Relaxed surfaces of Sc2Mg5O8 (Immm)

Miller indices refer to the conventional cell with roughly a = 5.9 Å, b = 6.2 Å, c = 8.4 Å. A slab's termination, or an adsorbate's site, needn't be the most stable one. Unless it was free, the lattice is the bulk crystal's, which may come from another functional.

A (001) slab (15 Mg, 24 O and 6 Sc atoms), relaxed in r2SCAN with the first 15 atoms held:
45
Lattice="5.9865 0 0 0 6.0568 0 0 0 25.8005" pbc="T T F"
O 2.993 3.028 11.768
O 2.993 0 11.867
Mg 1.497 1.514 11.874
Mg 4.49 1.514 11.874
O 0 3.028 11.88
Mg 1.497 4.543 11.874
Mg 4.49 4.543 11.874
O 0 0 11.979
Sc 0 0 14.033
Mg 2.993 0 14.033
O 1.436 1.473 14.033
O 4.55 1.473 14.033
Sc 0 3.028 14.033
O 1.436 4.583 14.033
O 4.55 4.583 14.033
O 0 0 7.274
O 2.993 0 7.649
Mg 1.414 1.472 7.622
Mg 4.572 1.472 7.622
O 2.993 3.028 7.555
Mg 1.414 4.585 7.622
Mg 4.572 4.585 7.622
O 0 3.028 7.654
Sc 2.993 0 9.719
O 1.556 1.558 9.728
O 4.43 1.558 9.728
Mg 0 3.028 9.73
Sc 2.993 3.028 9.693
O 1.556 4.499 9.728
O 4.43 4.499 9.728
O 0 0 16.08
O 2.993 0 16.215
Mg 1.491 1.51 16.199
Mg 4.495 1.51 16.199
O 0 3.028 16.169
Mg 1.491 4.546 16.199
Mg 4.495 4.546 16.199
O 2.993 3.028 16.312
Sc 2.993 0 18.324
O 1.581 1.57 18.313
O 4.405 1.57 18.313
Mg 0 3.028 18.293
Sc 2.993 3.028 18.319
O 1.581 4.487 18.313
O 4.405 4.487 18.313

A (103) slab (40 Mg, 64 O and 16 Sc atoms), relaxed in r2SCAN:
120
Lattice="6.0568 0 0 0 19.9278 0 0 0 25.277" pbc="T T F"
Mg 1.25 15.026 7.623
O 0.163 16.713 7.644
Mg 4.4 4.693 7.729
Mg 6.051 18.852 7.746
O 3.172 6.076 7.79
O 1.378 0.337 7.996
O 4.545 10.727 8.032
O 1.409 10.686 8.144
O 4.609 0.203 8.166
O 4.425 2.877 8.248
O 2.904 15.792 8.235
O 6.007 5.586 8.355
Sc 2.98 11.814 8.464
Sc 2.987 1.501 8.551
Sc 6.027 1.713 8.591
Mg 1.586 6.785 8.604
Sc 5.999 11.9 8.607
O 1.483 13.398 8.608
Mg 4.563 6.983 8.821
Mg 4.534 16.696 8.826
Mg 1.636 17.074 9.017
O 1.494 2.883 9.235
O 4.401 13.174 9.284
O 0.006 8.231 9.44
O 3.055 8.252 9.544
O 3.054 18.225 9.649
O 0.054 18.255 9.687
Mg 1.529 9.576 9.793
Mg 4.517 9.638 9.757
Mg 3.059 14.542 9.837
Mg 0.55 4.556 9.911
Mg 4.54 19.502 10.178
Mg 1.469 19.575 10.32
O 2.954 11.091 10.39
O 5.973 1.056 10.507
O 3.046 0.961 10.594
O 6.029 11.003 10.577
O 1.569 5.998 10.799
O 4.547 6.062 10.81
O 1.533 15.985 10.788
O 4.528 15.968 10.751
Mg 4.509 12.308 11.144
Mg 1.591 2.325 11.291
Sc 0.024 7.273 11.302
Mg 1.515 12.174 11.308
Sc 3.07 7.385 11.363
Mg 4.558 2.213 11.453
Sc 3.041 17.226 11.467
Sc 0.005 17.252 11.489
O 0.04 3.615 11.828
O 2.993 13.608 11.894
O 3.095 3.562 12.042
O 1.452 8.619 11.988
O 0.027 13.584 12.004
O 4.64 8.578 12.073
O 1.566 18.526 12.112
O 4.492 18.54 12.089
Mg 6.038 9.986 12.439
Mg 4.587 4.957 12.535
Mg 1.519 14.947 12.64
Mg 4.548 14.944 12.637
Mg 1.559 5.007 12.742
Mg 3.009 19.905 12.838
O 1.612 1.386 13.205
O 0.067 6.402 13.235
O 1.464 11.352 13.189
O 4.595 11.365 13.165
O 4.48 1.345 13.289
O 3.055 16.308 13.273
O 3.068 6.349 13.449
O 6.021 16.283 13.383
Mg 1.529 7.751 13.824
Sc 3.033 12.64 13.788
Sc 0.013 12.666 13.81
Sc 0.042 2.579 13.915
Sc 3.053 2.691 13.975
Mg 4.619 7.639 13.986
Mg 4.543 17.718 13.969
Mg 1.481 17.584 14.133
O 1.519 3.901 14.467
O 4.597 3.966 14.478
O 1.499 13.923 14.526
O 4.562 13.907 14.489
O 0.018 9.003 14.683
O 3.001 18.888 14.7
O 2.944 8.908 14.77
O 5.982 18.8 14.887
Mg 4.497 10.317 14.957
Mg 1.512 10.39 15.099
Mg 3.579 5.408 15.366
Mg 0.031 15.35 15.44
Mg 1.488 0.326 15.52
Mg 4.557 0.388 15.484
O 3.082 11.637 15.59
O 0.026 11.666 15.628
O 0.027 1.712 15.733
O 3.034 1.733 15.837
O 4.522 7.081 16.042
O 1.373 16.718 15.993
Mg 4.664 12.817 16.26
Mg 1.535 2.981 16.456
Mg 1.506 13.195 16.451
Mg 4.614 3.179 16.673
Sc 2.998 8.251 16.686
Sc 6.015 8.463 16.726
O 4.512 16.494 16.669
Sc 2.97 17.991 16.67
Sc 6.008 18.077 16.813
O 2.978 4.378 16.922
O 1.396 7.087 17.029
O 5.933 14.1 17.042
O 1.581 9.761 17.111
O 4.437 19.206 17.133
O 1.516 19.165 17.245
O 4.407 9.627 17.281
O 0.144 3.888 17.487
Mg 1.372 5.271 17.548
Mg 3.022 11.039 17.531
O 3.191 13.178 17.633
Mg 4.279 14.865 17.655

A (110) slab (15 Mg, 24 O and 6 Sc atoms), relaxed in r2SCAN with the first 15 atoms held:
45
Lattice="6.0642 0 0 -0.0847 6.0636 0 0 0 25.63" pbc="T T F"
Mg 3.032 0 11.722
O 1.545 1.567 11.708
O 4.452 1.59 11.722
Mg -0.042 3.032 11.722
Sc 2.99 3.032 11.722
O 1.528 4.473 11.722
O 4.435 4.497 11.736
O 3.017 3.059 13.779
O 0.008 0.008 13.922
O 3.054 0.013 13.851
Mg 1.512 1.534 13.851
Mg 4.544 1.534 13.851
O -0.029 3.054 13.851
Mg 1.47 4.565 13.851
Sc 4.502 4.565 13.851
Mg 5.917 3.042 7.445
Mg 2.959 5.959 7.445
Sc 5.946 6.029 7.361
O 1.405 1.425 7.511
O 4.602 1.396 7.489
O 1.332 4.621 7.489
O 4.536 4.599 7.494
O 0.001 0.001 9.468
Sc 1.485 1.506 9.486
Mg 4.527 1.49 9.531
Mg 1.427 4.547 9.531
Mg 4.479 4.542 9.516
O 6.01 3.021 9.631
O 2.937 6.052 9.631
O 2.981 3.023 9.705
Mg 3.073 0.025 15.941
Mg -0.018 3.073 15.941
Sc 0.027 0.028 15.967
O 4.642 1.476 16.009
O 4.575 4.64 16.034
O 1.411 4.662 16.009
O 1.487 1.507 16.075
Mg 4.53 1.612 18.008
Mg 4.469 4.532 18.044
Mg 1.549 4.552 18.008
O 3.067 0.054 18.087
Sc 1.59 1.612 18.064
O 0.011 3.068 18.087
O 0.066 0.067 18.189
O 3.022 3.064 18.42

A (121) slab (40 Mg, 64 O and 16 Sc atoms), relaxed in r2SCAN with the first 50 atoms held:
120
Lattice="10.414 0 0 3.3427 11.6587 0 0 0 25.216" pbc="T T F"
O 9.475 1.947 10.705
O 10.291 4.737 10.683
O 5.145 4.776 10.676
O 11.146 7.776 10.705
O 6.816 10.605 10.676
O 11.962 10.566 10.683
Sc 2.581 0.797 11.318
Mg 7.788 0.797 11.318
Mg 3.417 3.712 11.318
Sc 8.624 3.712 11.318
Sc 4.252 6.626 11.318
Mg 9.459 6.626 11.318
Mg 5.088 9.541 11.318
Sc 10.295 9.541 11.318
O 7.772 5.477 11.932
O 9.444 11.306 11.932
O 1.688 2.647 11.961
O 6.957 2.687 11.954
O 2.562 5.566 12.024
O 3.36 8.477 11.961
O 8.628 8.516 11.954
O 4.233 11.395 12.024
Mg 10.369 1.594 12.608
Mg 5.998 4.509 12.608
Mg 11.205 4.509 12.608
Mg 12.04 7.423 12.608
Mg 7.669 10.338 12.608
Mg 12.876 10.338 12.608
O 9.434 3.451 13.192
O 11.105 9.281 13.192
O 3.367 0.501 13.261
O 8.636 0.54 13.255
O 4.223 3.541 13.284
O 5.039 6.331 13.261
O 10.307 6.37 13.255
O 5.894 9.37 13.284
Mg 2.536 2.391 13.897
Sc 7.743 2.391 13.897
Sc 3.372 5.306 13.897
Mg 8.579 5.306 13.897
Mg 4.207 8.22 13.897
Sc 9.414 8.22 13.897
Sc 5.043 11.135 13.897
Mg 10.25 11.135 13.897
O 0.849 1.241 14.511
O 6.85 4.241 14.54
O 1.705 4.28 14.533
O 2.52 7.07 14.511
O 3.376 10.11 14.533
O 8.522 10.071 14.54
Mg 5.654 1.475 7.71
O 4.118 0.444 8.134
O 4.911 3.158 8.13
O 9.2 0.375 8.221
O 10.128 3.291 8.235
O 5.794 6.131 8.226
O 10.912 6.168 8.199
O 11.806 9.024 8.23
O 6.657 9.082 8.212
Sc 9.413 5.06 8.537
Sc 5.174 7.923 8.561
Sc 11.177 10.74 8.625
Sc 3.222 2.203 8.693
Mg 4.333 5.006 8.721
Mg 10.268 7.91 8.748
Mg 6.007 10.796 8.716
Mg 8.672 2.148 8.766
O 6.764 1.122 9.285
O 9.405 9.84 9.447
O 1.667 1.058 9.474
O 7.705 3.925 9.455
O 2.537 3.995 9.471
O 3.349 6.839 9.476
O 8.593 6.887 9.499
O 4.217 9.841 9.465
Mg 12.047 5.826 9.727
Mg 13.739 11.614 9.709
Mg 2.521 8.696 9.823
Mg 11.15 2.978 9.877
Mg 6.869 5.882 9.941
Mg 7.668 8.677 9.908
Mg 5.98 2.969 10.046
Mg 8.502 11.627 10.039
O 4.144 1.903 10.517
O 5.843 7.71 10.534
O 6.18 1.285 14.699
O 7.823 7.137 14.682
Mg 4.344 0.219 15.17
Mg 5.164 3.22 15.177
Mg 9.588 0.21 15.339
Mg 5.999 6.17 15.308
Mg 6.798 8.964 15.276
Mg 11.146 6.151 15.393
Mg 10.341 3.232 15.506
Mg 12.033 9.02 15.489
O 8.657 2.13 15.742
O 5.073 7.959 15.718
O 10.317 8.008 15.74
O 11.13 10.852 15.745
O 4.262 5.007 15.769
O 9.45 5.005 15.751
O 5.962 10.921 15.761
O 3.56 2.065 15.931
Mg 1.652 1.04 16.45
Sc 7.102 0.985 16.523
Mg 7.66 4.051 16.499
Mg 3.399 6.936 16.468
Mg 9.334 9.841 16.495
Sc 2.489 4.106 16.591
Sc 8.493 6.923 16.655
Sc 4.254 9.786 16.679
O 1.124 2.812 16.995
O 1.861 5.822 16.986
O 7.01 5.765 17.004
O 2.754 8.679 17.017
O 7.873 8.716 16.991
O 3.539 11.555 16.982
O 5.413 0.03 17.086
O 6.206 2.744 17.081
Mg 4.67 1.713 17.506
